Relaxed crystal structures

ZnPdP2O7 (Imma), relaxed in r2SCAN:
{"group": "Imma", "cell": {"a": 5.778, "b": 12.225, "c": 6.86}, "sites": [["Zn", "4a", 0, 0, 0], ["Pd", "4c", 0.25, 0.25, 0.25], ["P", "8h", 0, 0.1334, 0.5807], ["O", "4e", 0, 0.25, 0.688], ["O", "8h", 0, 0.0463, 0.7313], ["O", "16j", 0.2237, 0.1308, 0.4567]]}

K4ZnP2 (R-3m), relaxed in r2SCAN:
{"group": "R-3m", "cell": {"a": 5.632, "c": 26.099}, "sites": [["K", "6c", 0, 0, 0.2084], ["K", "6c", 0, 0, 0.3845], ["Zn", "3a", 0, 0, 0], ["P", "6c", 0, 0, 0.0841]]}

Zn2Si2As3P (C2), relaxed in r2SCAN:
{"group": "C2", "cell": {"a": 12.112, "b": 5.557, "c": 5.537, "beta": 116.85}, "sites": [["Zn", "4c", 0.1212, 0, 0.8621], ["Si", "4c", 0.1232, 0.514, 0.3786], ["As", "2a", 0, 0.2726, 0], ["As", "4c", 0.2499, 0.7599, 0.2611], ["P", "2b", 0, 0.74, 0.5]]}

Li2CdZnP2 (R3m), relaxed in r2SCAN:
{"group": "R3m", "cell": {"a": 4.172, "c": 20.504}, "sites": [["Li", "3a", 0, 0, 0], ["Li", "3a", 0, 0, 0.4971], ["Cd", "3a", 0, 0, 0.2483], ["Zn", "3a", 0, 0, 0.7484], ["P", "3a", 0, 0, 0.3766], ["P", "3a", 0, 0, 0.8677]]}

ZnP2 (P43212), relaxed in r2SCAN:
{"group": "P4_32_12", "cell": {"a": 5.059, "c": 18.432}, "sites": [["Zn", "8b", 0.1374, 0.3457, 0.1991], ["P", "8b", 0.0087, 0.0178, 0.374], ["P", "8b", 0.1808, 0.6967, 0.441]]}

SmZnPO (R-3m), relaxed in r2SCAN:
{"group": "R-3m", "cell": {"a": 3.936, "c": 30.774}, "sites": [["Sm", "6c", 0, 0, 0.1192], ["Zn", "6c", 0, 0, 0.3038], ["P", "6c", 0, 0, 0.3863], ["O", "6c", 0, 0, 0.1947]]}
